Relaxed crystal structures

ScBeAlC2 (P3m1), relaxed in r2SCAN:
{"group": "P3m1", "cell": {"a": 3.28, "c": 5.55}, "sites": [["Sc", "1a", 0, 0, 0], ["C", "1b", "1/3", "2/3", 0.2826], ["Al", "1c", "2/3", "1/3", 0.394], ["Be", "1b", "1/3", "2/3", 0.6652], ["C", "1c", "2/3", "1/3", 0.7579]]}

HfAl4Si2C6 (P-3m1), relaxed in r2SCAN:
{"group": "P-3m1", "cell": {"a": 3.253, "c": 15.997}, "sites": [["Hf", "1a", 0, 0, 0], ["C", "2d", "1/3", "2/3", 0.0859], ["Al", "2d", "2/3", "1/3", 0.1444], ["C", "2d", "2/3", "1/3", 0.2673], ["Si", "2d", "1/3", "2/3", 0.3044], ["C", "2d", "1/3", "2/3", 0.4208], ["Al", "2d", "2/3", "1/3", 0.4421]]}

HfAl4C4 (P-3m1), relaxed in r2SCANh:
{"group": "P-3m1", "cell": {"a": 3.327, "c": 10.924}, "sites": [["Hf", "1a", 0, 0, 0], ["C", "2d", "1/3", "2/3", 0.1233], ["Al", "2d", "2/3", "1/3", 0.2103], ["C", "2d", "2/3", "1/3", 0.3858], ["Al", "2d", "1/3", "2/3", 0.4165]]}

Sc2Al2C3 (R-3m), relaxed in r2SCAN:
{"group": "R-3m", "cell": {"a": 3.376, "c": 25.644}, "sites": [["C", "3a", 0, 0, 0], ["Sc", "6c", 0, 0, 0.3813], ["Al", "6c", 0, 0, 0.1329], ["C", "6c", 0, 0, 0.2181]]}

ZrAl4C4 (P-3m1), relaxed in r2SCAN:
{"group": "P-3m1", "cell": {"a": 3.347, "c": 10.958}, "sites": [["Zr", "1a", 0, 0, 0], ["C", "2d", "1/3", "2/3", 0.1256], ["Al", "2d", "2/3", "1/3", 0.2107], ["C", "2d", "2/3", "1/3", 0.3864], ["Al", "2d", "1/3", "2/3", 0.4166]]}

HfAl4C4 (P-3m1), relaxed in r2SCAN:
{"group": "P-3m1", "cell": {"a": 3.324, "c": 32.919}, "sites": [["Hf", "1a", 0, 0, 0], ["C", "2d", "1/3", "2/3", 0.0407], ["Hf", "2d", "2/3", "1/3", 0.0808], ["C", "2c", 0, 0, 0.1226], ["Al", "2d", "1/3", "2/3", 0.1503], ["C", "2d", "1/3", "2/3", 0.209], ["Al", "2c", 0, 0, 0.2188], ["Al", "2d", "1/3", "2/3", 0.2744], ["C", "2c", 0, 0, 0.2851], ["Al", "2c", 0, 0, 0.3432], ["C", "2d", "1/3", "2/3", 0.3736], ["Al", "2d", "2/3", "1/3", 0.4037], ["C", "2d", "2/3", "1/3", 0.4619], ["Al", "2d", "1/3", "2/3", 0.4723]]}
